Relaxed surfaces of Ge5S18 (P2)

Miller indices refer to the conventional cell with roughly a = 7.8 Å, b = 9.8 Å, c = 7.8 Å, beta = 90.1°. A slab's termination, or an adsorbate's site, needn't be the most stable one. Unless it was free, the lattice is the bulk crystal's, which may come from another functional.

A (010) slab (10 Ge and 36 S atoms), relaxed in r2SCAN+rVV10 with the first 18 atoms held:
46
Lattice="7.794 0 0 0.0362 7.7559 0 0 0 30.1156" pbc="T T F"
Ge 0 0 12.102
Ge 4.686 1.551 12.147
Ge 1.573 3.104 12.135
Ge 6.258 4.652 12.135
Ge 3.145 6.205 12.147
S 6.259 0.767 13.532
S 3.127 2.336 13.546
S 0.018 3.878 13.55
S 4.704 5.42 13.546
S 1.571 6.988 13.532
S 1.847 1.221 16.637
S 5.094 2.013 16.566
S 2.736 5.743 16.566
S 5.983 6.535 16.637
S 6.188 0.6 17.564
S 3.32 2.279 17.581
S 4.51 5.477 17.581
S 1.642 7.156 17.564
S 5.127 2.014 6.946
S 2.703 5.742 6.946
S 1.881 1.23 6.965
S 5.949 6.526 6.965
S 6.193 0.571 7.92
S 3.343 2.276 7.937
S 4.487 5.48 7.937
S 1.637 7.185 7.92
S 0.79 1.566 10.71
S 5.474 3.098 10.73
S 2.357 4.658 10.73
S 7.04 6.19 10.71
S 3.897 0 10.75
S 3.897 0 20.366
S 0.788 1.555 20.352
S 5.47 3.102 20.357
S 2.36 4.654 20.357
S 7.043 6.201 20.352
Ge 0 0 21.757
Ge 4.682 1.549 21.767
Ge 1.574 3.103 21.764
Ge 6.256 4.653 21.764
Ge 3.148 6.207 21.767
S 6.245 0.776 23.169
S 3.127 2.329 23.173
S 0.018 3.878 23.171
S 4.703 5.426 23.173
S 1.585 6.98 23.169

A (100) slab (20 Ge and 72 S atoms), relaxed in r2SCAN+rVV10 with the first 34 atoms held:
92
Lattice="9.6156 0 0 0 15.588 0 0 0 29.4117" pbc="T T F"
S 4.522 1.847 12.049
S 4.522 9.641 12.049
S 8.21 0.789 12.394
Ge 0.031 4.686 12.379
S 8.21 8.583 12.394
Ge 0.031 12.48 12.379
S 4.45 5.094 12.841
S 4.45 12.888 12.841
S 5.465 3.32 13.107
S 5.465 11.114 13.107
S 1.431 3.127 13.164
S 1.431 10.921 13.164
Ge 0.02 1.573 13.932
S 8.23 5.474 13.926
Ge 0.02 9.367 13.932
S 8.23 13.268 13.926
S 1.434 0.018 14.706
S 1.434 7.812 14.706
S 8.23 2.356 15.486
Ge 0.02 6.258 15.48
S 8.23 10.15 15.486
Ge 0.02 14.052 15.48
S 1.431 4.704 16.247
S 1.431 12.498 16.247
S 5.465 4.51 16.305
S 5.465 12.304 16.305
S 4.45 2.736 16.571
S 4.45 10.53 16.571
Ge 0.031 3.145 17.032
S 8.21 7.041 17.017
Ge 0.031 10.939 17.032
S 8.21 14.835 17.017
S 4.522 5.983 17.363
S 4.522 13.777 17.363
Ge 0.07 3.789 6.35
S 1.829 15.055 7.066
S 8.337 2.461 7.614
S 0.503 11.82 7.665
S 1.336 4.481 8.114
Ge 0.457 13.979 8.101
S 8.062 9.146 8.208
S 5.424 4.46 8.509
S 5.396 12.264 8.49
S 4.483 2.651 8.791
S 4.389 10.505 8.806
S 8.166 7.305 9.205
S 8.321 14.786 9.212
Ge 0.038 3.114 9.264
Ge 9.352 10.589 9.351
S 4.421 5.885 9.588
S 4.462 13.733 9.573
S 1.411 1.545 10.072
S 1.403 9.312 10.076
S 5.485 1.607 10.24
S 5.42 9.424 10.219
Ge 9.611 0.032 10.84
S 8.269 4.065 10.756
Ge 0.002 7.78 10.852
S 8.186 11.707 10.878
S 5.393 6.178 11.377
S 5.408 13.974 11.389
S 1.421 6.196 11.502
S 1.415 13.986 11.452
S 1.421 1.635 17.91
S 5.393 1.653 18.035
S 1.415 9.433 17.96
S 5.408 9.444 18.023
S 8.186 11.711 18.534
Ge 0.002 0.051 18.559
Ge 9.611 7.798 18.571
S 8.269 3.765 18.656
S 5.485 6.223 19.172
S 5.42 13.994 19.193
S 1.411 6.286 19.34
S 1.403 14.106 19.336
S 4.421 1.946 19.824
S 4.462 9.685 19.839
Ge 0.038 4.716 20.147
Ge 9.352 12.83 20.061
S 8.166 0.525 20.207
S 8.321 8.632 20.2
S 4.483 5.179 20.62
S 4.389 12.913 20.606
S 5.424 3.37 20.903
S 5.396 11.154 20.921
S 8.062 14.272 21.204
S 1.336 3.349 21.298
Ge 0.457 9.44 21.31
S 0.503 11.598 21.747
S 8.337 5.369 21.798
S 1.829 8.363 22.346
Ge 0.07 4.042 23.062

A (010) slab (10 Ge and 36 S atoms), relaxed in r2SCAN+rVV10 with the first 23 atoms held:
46
Lattice="7.794 0 0 0.0362 7.7559 0 0 0 30.3867" pbc="T T F"
S 5.094 2.013 12.806
S 2.736 5.743 12.806
S 1.847 1.221 12.878
S 5.983 6.535 12.878
S 6.188 0.6 13.804
S 3.32 2.279 13.821
S 4.51 5.477 13.821
S 1.642 7.156 13.804
S 3.897 0 16.606
S 0.789 1.566 16.566
S 5.474 3.098 16.586
S 2.356 4.658 16.586
S 7.041 6.189 16.566
Ge 0 0 17.958
Ge 4.686 1.551 18.002
Ge 1.573 3.104 17.991
Ge 6.258 4.652 17.991
Ge 3.145 6.205 18.002
S 6.259 0.767 19.387
S 3.127 2.336 19.402
S 0.018 3.878 19.406
S 4.704 5.42 19.402
S 1.571 6.988 19.387
S 0.791 1.56 6.938
S 7.039 6.196 6.938
S 3.897 0 6.965
S 5.473 3.099 6.954
S 2.357 4.657 6.954
Ge 0 0 8.332
Ge 4.687 1.554 8.366
Ge 1.572 3.103 8.357
Ge 6.258 4.653 8.357
Ge 3.143 6.202 8.366
S 6.252 0.768 9.757
S 3.128 2.331 9.767
S 0.018 3.878 9.771
S 4.703 5.424 9.767
S 1.578 6.988 9.757
S 1.85 1.239 22.542
S 5.104 2 22.469
S 2.726 5.756 22.469
S 5.98 6.516 22.542
S 6.185 0.577 23.469
S 3.336 2.277 23.484
S 4.495 5.478 23.484
S 1.645 7.179 23.469

A (111) slab (15 Ge and 54 S atoms), relaxed in r2SCAN+rVV10 with the first 23 atoms held:
69
Lattice="11.0212 0 0 -5.5374 11.0699 0 0 0 27.6903" pbc="T T F"
S 7.655 6.431 11.714
S -0.586 10.685 11.742
Ge 6.6 1.115 11.971
S 2.742 2.605 12.191
S -1.575 7.109 12.429
S -3.874 10.125 12.682
Ge 3.302 0.562 12.918
S 6.203 6.679 13.149
S -0.551 2.036 13.152
S -0.502 5.515 13.174
S 3.821 9.573 13.65
Ge 5.484 11.058 13.856
S 7.156 1.511 14.102
S 5.986 4.933 14.196
S 0.532 9.048 14.61
Ge 2.182 10.543 14.826
S 3.866 0.975 15.041
S -0.719 5.503 15.21
S -2.769 8.526 15.568
S 8.849 4.142 15.727
Ge -1.117 10.009 15.785
S 7.058 5.103 15.947
S 0.551 0.425 15.976
S -1.101 3.703 6.758
S 2.089 9.245 6.771
Ge 0.819 2.605 7.439
S 3.87 9.971 7.495
S 7.15 1.856 7.955
S 5.127 4.689 8.218
S 4.997 8.401 8.194
S 0.629 9.435 8.205
Ge 8.436 3.617 8.354
S 7.063 5.427 8.409
S 3.795 1.244 8.825
Ge 5.459 2.681 9.133
S 1.641 4.116 9.077
S 0.436 7.649 9.196
S 0.46 0.884 9.632
Ge 2.241 2.277 10.07
S 4.762 8.266 10.231
S -1.672 3.771 10.412
S 3.333 6.847 10.646
S 8.259 0.188 10.793
S 1.52 7.756 10.944
Ge 9.86 1.721 11.018
S 6.017 3.128 11.248
S 2.178 3.85 16.759
Ge -4.366 9.51 16.789
S 4.994 7.973 16.892
S 2.756 11.05 16.933
S 3.985 4.507 17.461
S -0.495 10.511 17.828
Ge 3.323 9.121 17.879
S 1.742 7.533 18.052
S 5.045 2.897 18.182
S 0.746 4.179 18.197
S -1.78 7.001 18.425
Ge -0.144 8.503 18.734
S -3.756 10.203 18.807
S 0.474 2.458 19.277
Ge -2.781 8.457 19.804
S 3.992 9.795 19.908
S 4.859 2.842 20.224
Ge 4.696 7.811 20.634
S 3.351 1.552 20.742
S -0.845 9.058 20.809
S 1.595 2.59 20.997
S 3.463 6.301 21.172
S 6.818 7.523 21.232
